Relaxed structures: P4/mmm TlAlF4(001) on I41/a CaWO4(001)

2 cells of TlAlF4(001) on 1 of CaWO4(001), with [1-10] along [100]; the film is strained by +1.9% and +1.9% in the plane and −1.0% along its normal. The learned potential PET-MAD placed the film on the substrate, for up to three pairs of terminations. DFT then relaxed up to 6 Å on each side of the interface, with the rest of the substrate held and the rest of the film rigid, and the same atoms of each slab alone.

The interface (6 Al, 7 Ca, 24 F, 28 O, 6 Tl and 7 W atoms), relaxed in r2SCAN+rVV10:
78
Lattice="5.2217 0 0 0 5.2217 0 0 0 51.84" pbc="T T F"
O 4.329 1.166 6.535
O 0.888 4.069 6.535
W 5.217 0.004 7.52
Ca 2.607 2.612 7.543
O 1.287 0.911 8.421
O 3.929 4.314 8.419
O 3.968 1.751 9.333
O 1.252 3.473 9.335
Ca 2.609 0.001 10.274
W 5.221 2.611 10.282
O 0.816 1.363 11.261
O 4.404 3.86 11.261
O 3.429 1.351 12.146
O 1.793 3.87 12.146
Ca 0 0 13.124
W 2.611 2.611 13.124
O 1.351 1.793 14.102
O 3.87 3.429 14.102
O 3.87 0.818 14.961
O 1.351 4.404 14.961
W 2.611 0 15.939
Ca 0 2.611 15.939
O 1.793 1.26 16.917
O 3.429 3.962 16.917
O 4.404 1.26 17.776
O 0.818 3.962 17.776
W 0 0 18.753
Ca 2.611 2.611 18.753
O 1.26 0.818 19.731
O 3.962 4.404 19.731
O 3.99 1.789 20.6
O 1.234 3.435 20.601
Ca 2.613 0.004 21.573
W 0.001 2.613 21.596
O 0.891 1.373 22.545
O 4.34 3.861 22.542
O 3.549 1.331 23.396
O 1.684 3.908 23.403
Ca 0.007 0.005 24.327
W 2.617 2.618 24.284
O 1.484 1.725 25.298
O 3.759 3.497 25.293
Tl 3.236 0.666 27.608
F 0.789 0.492 28.37
F 3.065 3.264 28.377
F 4.631 1.981 29.945
F 4.415 4.631 30.05
Al 0.626 0.585 30.117
Al 3.233 3.203 30.114
F 2.057 1.764 30.18
F 1.826 4.403 30.309
F 0.489 0.675 31.867
F 3.39 3.143 31.863
Tl 3.25 0.621 33.206
Tl 0.639 3.231 33.206
F 0.638 0.62 34.547
F 3.249 3.231 34.547
Al 0.636 0.62 36.307
F 1.94 1.927 36.307
F 4.553 1.927 36.307
Al 3.247 3.231 36.307
F 1.943 4.537 36.307
F 4.55 4.538 36.307
F 0.637 0.621 38.067
F 3.248 3.231 38.067
Tl 3.25 0.621 39.407
Tl 0.639 3.231 39.407
F 0.643 0.636 40.766
F 3.246 3.225 40.766
Al 0.638 0.622 42.529
F 1.967 1.905 42.529
F 4.596 1.97 42.524
Al 3.249 3.234 42.528
F 1.903 4.498 42.508
F 4.535 4.558 42.505
F 0.631 0.611 44.284
F 3.246 3.245 44.283
Tl 0.638 3.23 45.102

The strained slab of P4/mmm TlAlF4(001) alone (6 Al, 24 F and 6 Tl atoms), relaxed in r2SCAN+rVV10:
36
Lattice="5.2217 0 0 0 5.2217 0 0 0 30.72" pbc="T T F"
Tl 3.261 0.649 6.62
F 0.69 0.693 7.405
F 3.187 3.242 7.404
F 4.42 1.835 9.14
F 4.65 4.476 9.099
Al 0.634 0.659 9.157
F 1.835 2.068 9.243
Al 3.244 3.269 9.155
F 2.067 4.704 9.184
F 0.58 0.623 10.915
F 3.304 3.293 10.914
Tl 3.247 0.65 12.253
Tl 0.636 3.26 12.253
F 0.635 0.649 13.595
F 3.246 3.26 13.595
Al 0.633 0.649 15.355
F 1.936 1.956 15.355
F 4.55 1.956 15.355
Al 3.244 3.26 15.355
F 1.94 4.566 15.355
F 4.547 4.567 15.355
F 0.634 0.65 17.115
F 3.245 3.26 17.115
Tl 3.247 0.65 18.455
Tl 0.636 3.26 18.455
F 0.64 0.665 19.814
F 3.243 3.255 19.814
Al 0.635 0.651 21.577
F 1.964 1.934 21.577
F 4.593 1.999 21.572
Al 3.246 3.263 21.576
F 1.9 4.527 21.556
F 4.531 4.587 21.553
F 0.627 0.64 23.332
F 3.243 3.274 23.331
Tl 0.635 3.259 24.15
